Relaxed point defects in In2GeTe (I-42d)

Each is one defect in a periodic cell, named by the atoms that it adds and removes. Nearby atoms may have rearranged, and its site needn't be the most stable one. Unless it was free, the lattice is the bulk crystal's, which may come from another functional.

One Ge vacancy (Ge15In32Te16), relaxed in r2SCAN+rVV10:
63
Lattice="-12.7163 0 0 0 -12.7163 0 19.0745 19.0745 12.747" pbc="T T T"
Ge -6.358 -6.358 0
Ge -6.358 0 0.017
Te -9.726 -9.708 0.142
Te -2.99 -3.008 0.142
In -1.358 -7.976 1.514
In 1.358 -4.741 1.514
In -7.753 -1.608 1.53
In -4.963 1.608 1.53
In -7.719 -7.984 1.579
In -4.997 -4.732 1.579
In -0.906 -1.2 1.728
In 0.906 1.2 1.728
Ge -6.396 -3.169 3.135
Ge -6.321 3.169 3.135
Te -3.178 -6.37 3.179
Te 3.178 -6.347 3.179
Ge 0.073 -3.182 3.158
Te -3.15 0.026 3.188
Te 3.15 -0.026 3.188
Ge -0.073 3.182 3.158
In -1.577 -4.464 4.733
In -4.793 -1.858 4.727
In 4.793 1.858 4.727
In 1.577 4.464 4.733
In 4.794 -4.497 4.789
In 1.639 -1.923 4.824
In -1.639 1.923 4.824
In -4.794 4.497 4.789
Ge -3.163 -3.129 6.313
Te 0 0 6.348
Ge 3.163 3.129 6.313
Te 6.358 0 6.373
Ge 9.487 3.195 6.434
Te 0 6.358 6.373
Te 6.358 6.358 6.399
Ge 3.229 9.521 6.434
In 4.435 4.719 7.923
In 8.281 7.997 7.923
In 1.861 1.564 7.958
In 8.216 1.565 8.02
In 10.822 4.781 8.013
In 1.894 7.936 8.013
In 4.5 11.151 8.02
In 10.855 11.152 7.958
Te 6.333 3.209 9.559
Te 12.728 3.18 9.568
Ge 3.176 6.286 9.589
Ge 9.54 6.431 9.589
Te 6.384 9.508 9.559
Te 12.705 9.537 9.568
Ge 9.527 12.679 9.612
Ge 3.189 12.754 9.612
In 7.558 5.452 11.019
In 5.158 7.264 11.019
In 14.334 5.001 11.233
In 11.099 7.716 11.233
In 7.966 11.321 11.217
In 14.342 11.355 11.168
In 4.75 14.111 11.217
In 11.091 14.078 11.168
Te 16.066 9.348 12.605
Te 9.366 16.084 12.605
Ge 6.358 12.716 12.73
